Relaxed structures from a DFT study of SiI2N(C(CH3)(NCH3))(CH3) adsorbed on Co/Si-terminated CoSi(100)

They can include metastable forms and reference structures, such as a clean host or a free molecule. Learned potentials proposed many of the starting structures, and made any amorphous part.

A slab (C4Co48H9I2N2Si49), relaxed in rev-vdW-DF2 with the first 48 atoms held:
114
Lattice="12.4992 0 0 -3.1248 9.3744 0 0 0 25" pbc="T T F"
Co 0 2.219 6
Co 6.25 2.219 6
Co 3.125 5.344 6
Co 9.374 5.344 6
Co 0 8.469 6
Co 6.25 8.469 6
Si 0.983 0 6.055
Si 7.232 0 6.055
Si 4.107 3.125 6.055
Si 10.357 3.125 6.055
Si 0.983 6.25 6.055
Si 7.232 6.25 6.055
Si 4.687 0.58 6.874
Si 10.937 0.58 6.874
Co 2.468 1.562 6.929
Co 8.718 1.562 6.929
Si 1.562 3.704 6.874
Si 7.812 3.704 6.874
Co -0.657 4.687 6.929
Co 5.593 4.687 6.929
Si -1.562 6.829 6.874
Si 4.687 6.829 6.874
Co 2.468 7.812 6.929
Co 8.718 7.812 6.929
Co 4.687 2.468 8.21
Co 10.937 2.468 8.21
Co 1.562 5.593 8.21
Co 7.812 5.593 8.21
Co -1.562 8.718 8.21
Co 4.687 8.718 8.21
Si 0.58 1.562 8.264
Si 6.829 1.562 8.264
Si 3.704 4.687 8.264
Si 9.954 4.687 8.264
Si 0.58 7.812 8.264
Si 6.829 7.812 8.264
Co 5.344 0 9.139
Co 11.594 0 9.139
Si 3.125 0.983 9.084
Si 9.374 0.983 9.084
Co 2.219 3.125 9.139
Co 8.469 3.125 9.139
Si 0 4.107 9.084
Si 6.25 4.107 9.084
Co -0.906 6.25 9.139
Co 5.344 6.25 9.139
Si 3.125 7.232 9.084
Si 9.374 7.232 9.084
Co 0.008 2.223 10.43
Co 6.268 2.216 10.437
Co 3.133 5.335 10.422
Co 9.386 5.343 10.431
Co 0.016 8.46 10.424
Co 6.26 8.473 10.429
Si 0.991 0.001 10.479
Si 7.228 0.007 10.491
Si 4.111 3.119 10.496
Si 10.364 3.137 10.481
Si 0.981 6.244 10.493
Si 7.233 6.25 10.485
Si 4.701 0.562 11.305
Si 10.958 0.574 11.295
Co 2.501 1.526 11.301
Co 8.721 1.591 11.334
Si 1.575 3.691 11.29
Si 7.823 3.699 11.322
Co 5.613 4.659 11.302
Si -1.538 6.824 11.312
Si 4.686 6.806 11.299
Co 2.478 7.777 11.316
Co 8.714 7.815 11.315
Co -0.653 4.669 11.362
Co 4.757 2.486 12.625
Co 1.601 5.598 12.611
Co 7.842 5.585 12.618
Co -1.528 8.735 12.597
Co 4.69 8.706 12.598
Co 11.022 2.451 12.651
Si 0.638 1.524 12.833
Si 9.959 4.701 12.774
Si 0.588 7.773 12.839
Si 6.849 7.756 12.826
Si 6.867 1.552 12.884
Si 3.731 4.68 12.851
Si 9.372 0.811 13.346
Co 2.236 3.067 13.37
Co 5.328 6.193 13.42
Si 9.421 7.206 13.415
Co 2.199 9.315 13.411
Si 3.223 0.936 13.466
Si 0.132 4.067 13.532
Si 6.304 4.082 13.46
Co -0.943 6.157 13.527
Si 3.195 7.171 13.486
Co 8.418 9.311 13.496
Co 8.611 3.029 13.66
Si 10.579 2.661 14.799
N -0.516 3.786 15.525
N -0.945 6.091 15.468
H -1.008 8.186 15.517
H 0.957 2.267 15.645
I 11.081 0.397 16.093
C -0.86 5.01 16.184
C -1.173 7.346 16.201
C 0.587 3.1 16.258
I 8.392 3.526 16.276
H 1.41 3.82 16.394
H -2.213 7.398 16.564
H -0.489 7.436 17.059
H 0.26 2.708 17.231
C -1.029 4.983 17.676
H -1.268 3.973 18.026
H -1.846 5.648 17.981
H -0.111 5.32 18.188

A slab (C4Co48H9I2N2Si49), relaxed in rev-vdW-DF2 with the first 48 atoms held:
114
Lattice="12.4992 0 0 -3.1248 9.3744 0 0 0 25" pbc="T T F"
Co 0 2.219 6
Co 6.25 2.219 6
Co 3.125 5.344 6
Co 9.374 5.344 6
Co 0 8.469 6
Co 6.25 8.469 6
Si 0.983 0 6.055
Si 7.232 0 6.055
Si 4.107 3.125 6.055
Si 10.357 3.125 6.055
Si 0.983 6.25 6.055
Si 7.232 6.25 6.055
Si 4.687 0.58 6.874
Si 10.937 0.58 6.874
Co 2.468 1.562 6.929
Co 8.718 1.562 6.929
Si 1.562 3.704 6.874
Si 7.812 3.704 6.874
Co -0.657 4.687 6.929
Co 5.593 4.687 6.929
Si -1.562 6.829 6.874
Si 4.687 6.829 6.874
Co 2.468 7.812 6.929
Co 8.718 7.812 6.929
Co 4.687 2.468 8.21
Co 10.937 2.468 8.21
Co 1.562 5.593 8.21
Co 7.812 5.593 8.21
Co -1.562 8.718 8.21
Co 4.687 8.718 8.21
Si 0.58 1.562 8.264
Si 6.829 1.562 8.264
Si 3.704 4.687 8.264
Si 9.954 4.687 8.264
Si 0.58 7.812 8.264
Si 6.829 7.812 8.264
Co 5.344 0 9.139
Co 11.594 0 9.139
Si 3.125 0.983 9.084
Si 9.374 0.983 9.084
Co 2.219 3.125 9.139
Co 8.469 3.125 9.139
Si 0 4.107 9.084
Si 6.25 4.107 9.084
Co -0.906 6.25 9.139
Co 5.344 6.25 9.139
Si 3.125 7.232 9.084
Si 9.374 7.232 9.084
Co 0.014 2.236 10.422
Co 6.261 2.214 10.429
Co 3.143 5.34 10.424
Co 9.386 5.351 10.43
Co 0.013 8.46 10.424
Co 6.257 8.463 10.418
Si 4.109 3.121 10.497
Si 10.359 3.135 10.489
Si 0.986 6.249 10.486
Si 7.235 6.248 10.502
Si -2.147 9.369 10.488
Si 4.109 9.368 10.498
Si 4.694 0.561 11.302
Si 10.943 0.578 11.284
Co 2.481 1.526 11.304
Co 8.727 1.538 11.306
Si 1.583 3.69 11.302
Si 7.82 3.695 11.306
Co 5.616 4.659 11.314
Si -1.548 6.808 11.327
Si 4.699 6.82 11.305
Co 2.493 7.779 11.31
Co 8.72 7.792 11.335
Co -0.653 4.692 11.352
Co 4.726 2.473 12.615
Co 10.97 2.485 12.595
Co 1.619 5.601 12.593
Co 7.88 5.615 12.629
Co -1.542 8.698 12.585
Co 4.747 8.742 12.629
Si 0.6 1.537 12.828
Si 6.847 1.535 12.845
Si 0.59 7.768 12.821
Si 3.738 4.66 12.867
Si 9.988 4.665 12.856
Si 6.872 7.793 12.87
Co 2.212 3.048 13.401
Co 8.463 3.061 13.417
Co 5.344 6.197 13.405
Co 2.198 9.303 13.41
Co 8.493 9.305 13.435
Si 3.201 0.903 13.461
Si 9.483 0.942 13.453
Si 0.105 4.029 13.458
Si 6.344 4.063 13.464
Si 3.228 7.185 13.467
Co -0.876 6.147 13.569
Si 9.475 7.175 13.578
H 1.171 5.919 15.484
N -0.873 6.416 15.498
Si 8.917 9.051 15.523
H 7.337 6.554 15.607
N 9.381 7.115 15.606
H 8.481 5.208 15.849
C 8.268 6.256 16.109
C 0.392 6.159 16.212
C -1.88 6.77 16.238
I 1.632 0.797 16.572
H 0.701 7.053 16.777
H 0.281 5.311 16.907
H 8.139 6.369 17.193
I 7.262 9.363 17.432
C -1.849 6.795 17.738
H -1.885 5.764 18.134
H -0.928 7.26 18.109
H 9.799 7.355 18.143

A slab (C4Co48H9I2N2Si49), relaxed in rev-vdW-DF2 with the first 48 atoms held:
114
Lattice="12.4992 0 0 -3.1248 9.3744 0 0 0 25" pbc="T T F"
Co 0 2.219 6
Co 6.25 2.219 6
Co 3.125 5.344 6
Co 9.374 5.344 6
Co 0 8.469 6
Co 6.25 8.469 6
Si 0.983 0 6.055
Si 7.232 0 6.055
Si 4.107 3.125 6.055
Si 10.357 3.125 6.055
Si 0.983 6.25 6.055
Si 7.232 6.25 6.055
Si 4.687 0.58 6.874
Si 10.937 0.58 6.874
Co 2.468 1.562 6.929
Co 8.718 1.562 6.929
Si 1.562 3.704 6.874
Si 7.812 3.704 6.874
Co -0.657 4.687 6.929
Co 5.593 4.687 6.929
Si -1.562 6.829 6.874
Si 4.687 6.829 6.874
Co 2.468 7.812 6.929
Co 8.718 7.812 6.929
Co 4.687 2.468 8.21
Co 10.937 2.468 8.21
Co 1.562 5.593 8.21
Co 7.812 5.593 8.21
Co -1.562 8.718 8.21
Co 4.687 8.718 8.21
Si 0.58 1.562 8.264
Si 6.829 1.562 8.264
Si 3.704 4.687 8.264
Si 9.954 4.687 8.264
Si 0.58 7.812 8.264
Si 6.829 7.812 8.264
Co 5.344 0 9.139
Co 11.594 0 9.139
Si 3.125 0.983 9.084
Si 9.374 0.983 9.084
Co 2.219 3.125 9.139
Co 8.469 3.125 9.139
Si 0 4.107 9.084
Si 6.25 4.107 9.084
Co -0.906 6.25 9.139
Co 5.344 6.25 9.139
Si 3.125 7.232 9.084
Si 9.374 7.232 9.084
Co 0.025 2.217 10.417
Co 6.262 2.214 10.427
Co 3.135 5.338 10.43
Co 9.383 5.349 10.415
Co 0.016 8.461 10.419
Co 6.259 8.479 10.429
Si 7.231 0.003 10.509
Si 4.111 3.116 10.498
Si 10.365 3.122 10.461
Si 0.982 6.254 10.498
Si 7.231 6.262 10.484
Si -2.136 9.358 10.492
Si 4.696 0.557 11.311
Si 10.959 0.564 11.32
Co 2.497 1.516 11.31
Co 8.722 1.563 11.346
Si 1.58 3.687 11.3
Si 7.818 3.691 11.319
Co -0.642 4.67 11.311
Co 5.606 4.661 11.309
Si -1.549 6.81 11.303
Si 4.689 6.821 11.306
Co 2.481 7.781 11.323
Co 8.717 7.815 11.338
Co 4.742 2.478 12.623
Co 10.991 2.487 12.552
Co 1.594 5.6 12.615
Co 7.842 5.617 12.586
Co -1.535 8.67 12.608
Co 4.743 8.736 12.63
Si 9.946 4.656 12.727
Si 0.608 1.522 12.772
Si 6.871 1.546 12.894
Si 3.725 4.662 12.852
Si 0.585 7.752 12.927
Si 6.865 7.8 12.854
Co 2.21 3.046 13.402
Co 5.334 6.192 13.41
Co 2.207 9.311 13.411
Si 3.215 0.912 13.471
Si 9.493 0.943 13.457
Co 8.513 3.054 13.525
Si 0.102 4.029 13.459
Si 6.341 4.069 13.45
Co -0.957 6.095 13.507
Si 3.217 7.188 13.48
Si 9.392 7.169 13.543
Co 8.507 9.309 13.549
H -0.559 2.072 15.396
N 9.06 9.364 15.434
Si -1.759 5.797 15.485
H 7.535 5.712 15.551
N 9.214 7.023 15.603
I 9.282 3.542 15.967
H 7.158 7.403 15.965
C -0.188 1.304 16.078
C 7.877 6.582 16.119
C 9.404 8.347 16.161
H 0.866 1.521 16.317
H 11.718 1.35 17.004
H 7.942 6.329 17.188
I -0.413 5.672 17.649
C -2.687 8.46 17.596
H -1.697 8.936 17.686
H 9.87 7.479 18.074
H 9.101 9.09 18.152
